Relaxed point defects in NbPtAl (Cmcm)

Each is one defect in a periodic cell, named by the atoms that it adds and removes. Nearby atoms may have rearranged, and its site needn't be the most stable one. Unless it was free, the lattice is the bulk crystal's, which may come from another functional.

One Pt vacancy (Al16Nb16Pt15), relaxed in r2SCAN:
47
Lattice="-5.1009 0 -8.2992 -5.1009 0 8.2992 5.1009 8.9066 0" pbc="T T T"
Al -3.809 0.648 -6.224
Pt -2.556 2.736 -6.223
Al -1.264 5.085 -6.224
Pt 0 7.199 -6.225
Nb -5.101 2.946 -4.694
Nb -2.504 7.377 -4.671
Pt -2.582 4.442 -4.159
Pt -5.101 0.011 -4.146
Nb -2.549 1.523 -3.623
Nb 0 5.988 -3.584
Al -6.363 3.798 -2.05
Al -3.839 3.798 -2.05
Al -1.262 3.798 -2.099
Pt -2.551 6.149 -2.074
Al -3.807 8.262 -2.084
Al -1.293 8.261 -2.065
Al 1.293 8.261 -2.065
Pt -5.101 1.688 -2.036
Nb -5.101 5.988 -0.566
Nb 0 5.989 -0.591
Nb -7.649 1.523 -0.525
Nb -2.553 1.523 -0.525
Pt 0 0.011 -0.003
Pt -2.522 4.44 0.009
Pt 2.522 4.44 0.009
Pt 0 8.765 0.053
Nb 0 2.947 0.545
Nb -2.595 7.377 0.522
Nb 2.595 7.377 0.522
Nb -5.101 2.886 0.571
Al -6.387 0.572 2.076
Al -3.815 0.572 2.076
Al -1.292 0.648 2.075
Pt -2.545 2.736 2.076
Al -3.837 5.085 2.075
Al -1.256 5.315 2.074
Al 1.256 5.315 2.074
Nb -5.101 2.888 3.581
Nb -2.597 7.377 3.629
Pt -2.519 4.442 4.141
Pt 0 8.765 4.098
Nb -2.552 1.523 4.676
Nb 0 5.99 4.743
Pt -5.101 1.688 6.187
Al -3.839 3.798 6.2
Pt -2.55 6.149 6.225
Al -1.294 8.262 6.216
